Relaxed structures: P4/mmm MnPt(001) on F-43m ZnTe(100)

5 cells of MnPt(001) on 4 of ZnTe(100), with [310] along [01-1]; the film is strained by −3.7% and −3.7% in the plane and +4.0% along its normal. The learned potential PET-MAD placed the film on the substrate, for up to three pairs of terminations. DFT then relaxed up to 6 Å on each side of the interface, with the rest of the substrate held and the rest of the film rigid, and the same atoms of each slab alone.

The interface (40 Mn, 40 Pt, 24 Te and 24 Zn atoms), relaxed in r2SCAN+rVV10:
128
Lattice="0 8.606 0 -8.606 0 0 0 0 44.8" pbc="T T F"
Zn -0.003 0.005 7.199
Te -4.299 1.874 7.243
Te -8.604 2.439 7.247
Zn -4.306 4.308 7.199
Te -8.602 6.177 7.243
Te -4.301 6.742 7.247
Zn -6.45 2.152 8.836
Zn -2.15 2.154 8.838
Zn -6.452 6.457 8.838
Zn -2.147 6.455 8.836
Te -6.468 0.002 10.374
Te -2.138 0 10.374
Te -6.441 4.303 10.374
Te -2.165 4.304 10.374
Zn -4.303 0 11.899
Zn 0 0 11.899
Zn -4.303 4.303 11.899
Zn 0 4.303 11.899
Te -4.303 2.151 13.42
Te 0 2.151 13.42
Te -4.303 6.455 13.42
Te 0 6.455 13.42
Zn -6.455 2.151 14.941
Zn -2.151 2.151 14.941
Zn -6.455 6.455 14.941
Zn -2.151 6.455 14.941
Te -6.455 0 16.463
Te -2.151 0 16.463
Te -6.455 4.303 16.463
Te -2.151 4.303 16.463
Zn -4.303 0 17.984
Zn 0 0 17.984
Zn -4.303 4.303 17.984
Zn 0 4.303 17.984
Te -4.062 2.098 19.466
Te -0.234 2.143 19.519
Te -8.365 6.401 19.466
Te -4.537 6.446 19.519
Zn -6.441 1.989 20.357
Zn -2.138 6.292 20.357
Te -2.444 4.25 22.101
Te -6.747 8.553 22.101
Zn -4.048 1.617 22.227
Zn -8.351 5.92 22.227
Te -6.353 3.951 22.295
Te -2.05 8.254 22.295
Zn -0.505 2.255 22.401
Zn -4.808 6.558 22.401
Mn -8.39 0.454 24.375
Mn -4.087 4.757 24.375
Mn -2.439 1.362 24.453
Mn -4.996 2.188 24.497
Mn -7.579 3.012 24.492
Mn -1.452 3.921 24.51
Mn -6.742 5.665 24.453
Mn -0.693 6.491 24.497
Mn -3.276 7.315 24.492
Mn -5.755 8.223 24.51
Pt -6.689 1.319 26.334
Pt -0.664 2.164 26.315
Pt -3.249 3.049 26.317
Pt -5.826 3.904 26.321
Pt -2.386 5.622 26.334
Pt -4.967 6.467 26.315
Pt -7.552 7.352 26.317
Pt -1.523 8.207 26.321
Pt -4.1 0.457 26.355
Pt -8.403 4.76 26.355
Mn -8.412 0.455 28.242
Mn -2.386 1.321 28.242
Mn -4.968 2.18 28.241
Mn -7.551 3.034 28.239
Mn -1.529 3.893 28.239
Mn -4.109 4.758 28.242
Mn -6.689 5.623 28.242
Mn -0.665 6.483 28.241
Mn -3.248 7.337 28.239
Mn -5.832 8.196 28.239
Pt -4.108 0.455 30.123
Pt -6.69 1.316 30.123
Pt -0.665 2.176 30.123
Pt -3.247 3.037 30.123
Pt -5.829 3.897 30.123
Pt -8.411 4.758 30.123
Pt -2.387 5.619 30.123
Pt -4.968 6.479 30.123
Pt -7.55 7.34 30.123
Pt -1.526 8.2 30.123
Mn -8.411 0.455 32.021
Mn -2.387 1.316 32.021
Mn -4.968 2.176 32.021
Mn -7.55 3.037 32.021
Mn -1.526 3.897 32.021
Mn -4.108 4.758 32.021
Mn -6.69 5.619 32.021
Mn -0.665 6.479 32.021
Mn -3.247 7.34 32.021
Mn -5.829 8.2 32.021
Pt -4.108 0.455 33.92
Pt -6.69 1.316 33.92
Pt -0.665 2.176 33.92
Pt -3.247 3.037 33.92
Pt -5.829 3.897 33.92
Pt -8.411 4.758 33.92
Pt -2.387 5.619 33.92
Pt -4.968 6.479 33.92
Pt -7.55 7.34 33.92
Pt -1.526 8.2 33.92
Mn -8.411 0.455 35.818
Mn -2.387 1.316 35.818
Mn -4.968 2.176 35.818
Mn -7.55 3.037 35.818
Mn -1.526 3.897 35.818
Mn -4.108 4.758 35.818
Mn -6.69 5.619 35.818
Mn -0.665 6.479 35.818
Mn -3.247 7.34 35.818
Mn -5.829 8.2 35.818
Pt -4.108 0.455 37.716
Pt -6.69 1.316 37.716
Pt -0.665 2.176 37.716
Pt -3.247 3.037 37.716
Pt -5.829 3.897 37.716
Pt -8.411 4.758 37.716
Pt -2.387 5.619 37.716
Pt -4.968 6.479 37.716
Pt -7.55 7.34 37.716
Pt -1.526 8.2 37.716

The strained slab of P4/mmm MnPt(001) alone (40 Mn and 40 Pt atoms), relaxed in r2SCAN+rVV10:
80
Lattice="0 8.606 0 -8.606 0 0 0 0 26.88" pbc="T T F"
Mn -8.442 0.329 6.813
Mn -2.418 1.19 6.813
Mn -5 2.051 6.813
Mn -7.582 2.911 6.813
Mn -1.557 3.772 6.813
Mn -4.139 4.632 6.813
Mn -6.721 5.493 6.813
Mn -0.697 6.354 6.813
Mn -3.279 7.214 6.813
Mn -5.86 8.075 6.813
Pt -4.139 0.33 8.681
Pt -6.721 1.19 8.681
Pt -0.697 2.051 8.681
Pt -3.279 2.911 8.681
Pt -5.861 3.772 8.681
Pt -8.442 4.633 8.681
Pt -2.418 5.493 8.681
Pt -5 6.354 8.681
Pt -7.582 7.214 8.681
Pt -1.558 8.075 8.681
Mn -8.442 0.329 10.601
Mn -2.418 1.19 10.601
Mn -5 2.051 10.601
Mn -7.582 2.911 10.601
Mn -1.558 3.772 10.601
Mn -4.139 4.632 10.601
Mn -6.721 5.493 10.601
Mn -0.697 6.354 10.601
Mn -3.279 7.214 10.601
Mn -5.861 8.075 10.601
Pt -4.139 0.33 12.491
Pt -6.721 1.19 12.491
Pt -0.697 2.051 12.491
Pt -3.279 2.911 12.491
Pt -5.861 3.772 12.491
Pt -8.442 4.632 12.491
Pt -2.418 5.493 12.491
Pt -5 6.354 12.491
Pt -7.582 7.214 12.491
Pt -1.558 8.075 12.491
Mn -8.442 0.33 14.389
Mn -2.418 1.19 14.389
Mn -5 2.051 14.389
Mn -7.582 2.911 14.389
Mn -1.558 3.772 14.389
Mn -4.139 4.632 14.389
Mn -6.721 5.493 14.389
Mn -0.697 6.354 14.389
Mn -3.279 7.214 14.389
Mn -5.861 8.075 14.389
Pt -4.139 0.33 16.287
Pt -6.721 1.19 16.287
Pt -0.697 2.051 16.287
Pt -3.279 2.911 16.287
Pt -5.861 3.772 16.287
Pt -8.442 4.632 16.287
Pt -2.418 5.493 16.287
Pt -5 6.354 16.287
Pt -7.582 7.214 16.287
Pt -1.558 8.075 16.287
Mn -8.442 0.33 18.186
Mn -2.418 1.19 18.186
Mn -5 2.051 18.186
Mn -7.582 2.911 18.186
Mn -1.558 3.772 18.186
Mn -4.139 4.632 18.186
Mn -6.721 5.493 18.186
Mn -0.697 6.354 18.186
Mn -3.279 7.214 18.186
Mn -5.861 8.075 18.186
Pt -4.139 0.33 20.084
Pt -6.721 1.19 20.084
Pt -0.697 2.051 20.084
Pt -3.279 2.911 20.084
Pt -5.861 3.772 20.084
Pt -8.442 4.632 20.084
Pt -2.418 5.493 20.084
Pt -5 6.354 20.084
Pt -7.582 7.214 20.084
Pt -1.558 8.075 20.084

The interface (40 Mn, 40 Pt, 24 Te and 24 Zn atoms), relaxed in r2SCAN+rVV10:
128
Lattice="0 8.606 0 -8.606 0 0 0 0 46.08" pbc="T T F"
Te -4.298 2.135 6.715
Te -8.601 6.438 6.715
Zn -5.872 2.158 8.642
Zn -2.727 2.161 8.647
Zn -7.03 6.464 8.647
Zn -1.569 6.461 8.642
Te -6.455 0.009 10.037
Te -2.15 0.004 10.036
Te -6.453 4.307 10.036
Te -2.152 4.312 10.037
Zn 0 0.021 11.576
Zn -8.605 4.281 11.573
Zn -4.303 4.324 11.576
Zn -4.302 8.584 11.573
Te -4.303 2.151 13.087
Te 0 2.151 13.087
Te -4.303 6.455 13.087
Te 0 6.455 13.087
Zn -6.455 2.151 14.609
Zn -2.151 2.151 14.609
Zn -6.455 6.455 14.609
Zn -2.151 6.455 14.609
Te -6.455 0 16.13
Te -2.151 0 16.13
Te -6.455 4.303 16.13
Te -2.151 4.303 16.13
Zn -4.303 0 17.651
Zn 0 0 17.651
Zn -4.303 4.303 17.651
Zn 0 4.303 17.651
Te -4.303 2.151 19.173
Te 0 2.151 19.173
Te -4.303 6.455 19.173
Te 0 6.455 19.173
Zn -6.502 2.077 20.69
Zn -2.106 2.171 20.698
Zn -2.199 6.382 20.689
Zn -6.409 6.472 20.698
Te -6.563 4.272 22.178
Te -2.26 8.576 22.178
Te -2.264 4.27 22.261
Te -6.566 8.57 22.262
Zn -4.36 0.772 23.759
Zn -4.582 3.407 23.81
Zn -0.058 5.075 23.758
Zn -0.278 7.71 23.81
Te -0.105 2.085 24.263
Te -4.409 6.388 24.263
Mn -7.867 0.302 26.146
Mn -1.88 1.186 26.114
Mn -4.421 2.057 26.056
Mn -6.958 2.928 26.126
Mn -0.975 3.817 26.147
Mn -3.563 4.605 26.146
Mn -6.183 5.489 26.114
Mn -0.118 6.36 26.056
Mn -2.655 7.231 26.126
Mn -5.278 8.119 26.147
Pt -3.559 0.345 27.97
Pt -6.144 1.195 27.967
Pt -0.118 2.055 28.032
Pt -2.7 2.913 27.964
Pt -5.284 3.767 27.972
Pt -7.862 4.648 27.97
Pt -1.841 5.498 27.967
Pt -4.421 6.358 28.032
Pt -7.003 7.216 27.964
Pt -0.981 8.07 27.972
Mn -7.862 0.324 29.892
Mn -1.843 1.189 29.894
Mn -4.423 2.053 29.89
Mn -7.003 2.917 29.894
Mn -0.983 3.781 29.892
Mn -3.559 4.627 29.892
Mn -6.146 5.492 29.894
Mn -0.12 6.356 29.89
Mn -2.7 7.22 29.894
Mn -5.286 8.084 29.892
Pt -3.562 0.331 31.777
Pt -6.144 1.192 31.777
Pt -0.12 2.052 31.777
Pt -2.702 2.913 31.777
Pt -5.284 3.773 31.777
Pt -7.865 4.634 31.777
Pt -1.841 5.495 31.777
Pt -4.423 6.355 31.777
Pt -7.005 7.216 31.777
Pt -0.981 8.076 31.777
Mn -7.865 0.331 33.676
Mn -1.841 1.192 33.676
Mn -4.423 2.052 33.676
Mn -7.005 2.913 33.676
Mn -0.981 3.773 33.676
Mn -3.562 4.634 33.676
Mn -6.144 5.495 33.676
Mn -0.12 6.355 33.676
Mn -2.702 7.216 33.676
Mn -5.284 8.076 33.676
Pt -3.562 0.331 35.574
Pt -6.144 1.192 35.574
Pt -0.12 2.052 35.574
Pt -2.702 2.913 35.574
Pt -5.284 3.773 35.574
Pt -7.865 4.634 35.574
Pt -1.841 5.495 35.574
Pt -4.423 6.355 35.574
Pt -7.005 7.216 35.574
Pt -0.981 8.076 35.574
Mn -7.865 0.331 37.472
Mn -1.841 1.192 37.472
Mn -4.423 2.052 37.472
Mn -7.005 2.913 37.472
Mn -0.981 3.773 37.472
Mn -3.562 4.634 37.472
Mn -6.144 5.495 37.472
Mn -0.12 6.355 37.472
Mn -2.702 7.216 37.472
Mn -5.284 8.076 37.472
Pt -3.562 0.331 39.371
Pt -6.144 1.192 39.371
Pt -0.12 2.052 39.371
Pt -2.702 2.913 39.371
Pt -5.284 3.773 39.371
Pt -7.865 4.634 39.371
Pt -1.841 5.495 39.371
Pt -4.423 6.355 39.371
Pt -7.005 7.216 39.371
Pt -0.981 8.076 39.371

The interface (40 Mn, 40 Pt, 24 Te and 24 Zn atoms), relaxed in r2SCAN+rVV10:
128
Lattice="0 8.606 0 -8.606 0 0 0 0 46.08" pbc="T T F"
Te -4.298 2.135 6.755
Te -8.601 6.438 6.755
Zn -5.872 2.158 8.682
Zn -2.727 2.161 8.687
Zn -7.03 6.464 8.687
Zn -1.569 6.461 8.682
Te -6.455 0.009 10.078
Te -2.15 0.004 10.075
Te -6.453 4.307 10.075
Te -2.152 4.312 10.078
Zn 0 0.021 11.616
Zn -8.605 4.281 11.613
Zn -4.303 4.324 11.616
Zn -4.302 8.584 11.613
Te -4.303 2.151 13.127
Te 0 2.151 13.127
Te -4.303 6.455 13.127
Te 0 6.455 13.127
Zn -6.455 2.151 14.649
Zn -2.151 2.151 14.649
Zn -6.455 6.455 14.649
Zn -2.151 6.455 14.649
Te -6.455 0 16.17
Te -2.151 0 16.17
Te -6.455 4.303 16.17
Te -2.151 4.303 16.17
Zn -4.303 0 17.691
Zn 0 0 17.691
Zn -4.303 4.303 17.691
Zn 0 4.303 17.691
Te -4.303 2.151 19.213
Te 0 2.151 19.213
Te -4.303 6.455 19.213
Te 0 6.455 19.213
Zn -6.492 2.131 20.728
Zn -2.114 2.173 20.728
Zn -2.189 6.431 20.728
Zn -6.416 6.478 20.727
Te -6.457 0 22.276
Te -2.152 -0.001 22.252
Te -6.47 4.306 22.252
Te -2.171 4.301 22.277
Zn -4.245 0.766 23.875
Zn -4.408 3.532 23.893
Zn -8.579 5.072 23.867
Zn -0.069 7.831 23.883
Te -8.598 2.146 24.285
Te -4.294 6.449 24.284
Pt -4.291 2.14 26.009
Pt -8.594 6.443 26.006
Pt -7.714 0.396 26.075
Pt -1.736 1.261 26.079
Pt -6.847 3.02 26.078
Pt -0.869 3.886 26.078
Pt -3.411 4.699 26.075
Pt -6.038 5.564 26.079
Pt -2.544 7.323 26.079
Pt -5.172 8.189 26.077
Mn -3.441 0.418 27.913
Mn -6.004 1.294 27.911
Mn -8.594 2.14 27.912
Mn -2.58 2.988 27.91
Mn -5.142 3.863 27.913
Mn -7.744 4.721 27.912
Mn -1.701 5.597 27.91
Mn -4.291 6.443 27.912
Mn -6.883 7.291 27.909
Mn -0.839 8.166 27.912
Pt -7.734 0.421 29.822
Pt -1.71 1.28 29.825
Pt -4.292 2.14 29.827
Pt -6.873 3.001 29.825
Pt -0.849 3.86 29.821
Pt -3.431 4.724 29.822
Pt -6.013 5.583 29.825
Pt -8.595 6.443 29.827
Pt -2.57 7.304 29.826
Pt -5.152 8.163 29.822
Mn -3.431 0.419 31.706
Mn -6.013 1.28 31.706
Mn -8.595 2.14 31.706
Mn -2.57 3.001 31.706
Mn -5.152 3.862 31.706
Mn -7.734 4.722 31.706
Mn -1.71 5.583 31.706
Mn -4.292 6.443 31.706
Mn -6.873 7.304 31.706
Mn -0.849 8.165 31.706
Pt -7.734 0.419 33.605
Pt -1.71 1.28 33.605
Pt -4.292 2.14 33.605
Pt -6.873 3.001 33.605
Pt -0.849 3.862 33.605
Pt -3.431 4.722 33.605
Pt -6.013 5.583 33.605
Pt -8.595 6.443 33.605
Pt -2.57 7.304 33.605
Pt -5.152 8.165 33.605
Mn -3.431 0.419 35.503
Mn -6.013 1.28 35.503
Mn -8.595 2.14 35.503
Mn -2.57 3.001 35.503
Mn -5.152 3.862 35.503
Mn -7.734 4.722 35.503
Mn -1.71 5.583 35.503
Mn -4.292 6.443 35.503
Mn -6.873 7.304 35.503
Mn -0.849 8.165 35.503
Pt -7.734 0.419 37.402
Pt -1.71 1.28 37.402
Pt -4.292 2.14 37.402
Pt -6.873 3.001 37.402
Pt -0.849 3.862 37.402
Pt -3.431 4.722 37.402
Pt -6.013 5.583 37.402
Pt -8.595 6.443 37.402
Pt -2.57 7.304 37.402
Pt -5.152 8.165 37.402
Mn -3.431 0.419 39.3
Mn -6.013 1.28 39.3
Mn -8.595 2.14 39.3
Mn -2.57 3.001 39.3
Mn -5.152 3.862 39.3
Mn -7.734 4.722 39.3
Mn -1.71 5.583 39.3
Mn -4.292 6.443 39.3
Mn -6.873 7.304 39.3
Mn -0.849 8.165 39.3

The strained slab of P4/mmm MnPt(001) alone (40 Mn and 40 Pt atoms), relaxed in r2SCAN+rVV10:
80
Lattice="0 8.606 0 -8.606 0 0 0 0 26.88" pbc="T T F"
Pt -7.734 0.42 6.881
Pt -1.71 1.281 6.881
Pt -4.292 2.141 6.881
Pt -6.873 3.002 6.881
Pt -0.849 3.862 6.881
Pt -3.431 4.723 6.881
Pt -6.013 5.584 6.881
Pt -8.595 6.444 6.881
Pt -2.57 7.305 6.881
Pt -5.152 8.165 6.881
Mn -3.431 0.42 8.66
Mn -6.013 1.281 8.66
Mn -8.595 2.141 8.66
Mn -2.57 3.002 8.66
Mn -5.152 3.862 8.66
Mn -7.734 4.723 8.66
Mn -1.71 5.584 8.66
Mn -4.292 6.444 8.66
Mn -6.873 7.305 8.66
Mn -0.849 8.165 8.66
Pt -7.734 0.42 10.605
Pt -1.71 1.28 10.605
Pt -4.292 2.141 10.605
Pt -6.873 3.002 10.605
Pt -0.849 3.862 10.605
Pt -3.431 4.723 10.605
Pt -6.013 5.583 10.605
Pt -8.595 6.444 10.605
Pt -2.57 7.305 10.605
Pt -5.152 8.165 10.605
Mn -3.431 0.42 12.491
Mn -6.013 1.28 12.491
Mn -8.595 2.141 12.491
Mn -2.57 3.002 12.491
Mn -5.152 3.862 12.491
Mn -7.734 4.723 12.491
Mn -1.71 5.583 12.491
Mn -4.292 6.444 12.491
Mn -6.873 7.305 12.491
Mn -0.849 8.165 12.491
Pt -7.734 0.42 14.389
Pt -1.71 1.28 14.389
Pt -4.292 2.141 14.389
Pt -6.873 3.002 14.389
Pt -0.849 3.862 14.389
Pt -3.431 4.723 14.389
Pt -6.013 5.583 14.389
Pt -8.595 6.444 14.389
Pt -2.57 7.305 14.389
Pt -5.152 8.165 14.389
Mn -3.431 0.42 16.287
Mn -6.013 1.28 16.287
Mn -8.595 2.141 16.287
Mn -2.57 3.002 16.287
Mn -5.152 3.862 16.287
Mn -7.734 4.723 16.287
Mn -1.71 5.583 16.287
Mn -4.292 6.444 16.287
Mn -6.873 7.305 16.287
Mn -0.849 8.165 16.287
Pt -7.734 0.42 18.186
Pt -1.71 1.28 18.186
Pt -4.292 2.141 18.186
Pt -6.873 3.002 18.186
Pt -0.849 3.862 18.186
Pt -3.431 4.723 18.186
Pt -6.013 5.583 18.186
Pt -8.595 6.444 18.186
Pt -2.57 7.305 18.186
Pt -5.152 8.165 18.186
Mn -3.431 0.42 20.084
Mn -6.013 1.28 20.084
Mn -8.595 2.141 20.084
Mn -2.57 3.002 20.084
Mn -5.152 3.862 20.084
Mn -7.734 4.723 20.084
Mn -1.71 5.583 20.084
Mn -4.292 6.444 20.084
Mn -6.873 7.305 20.084
Mn -0.849 8.165 20.084
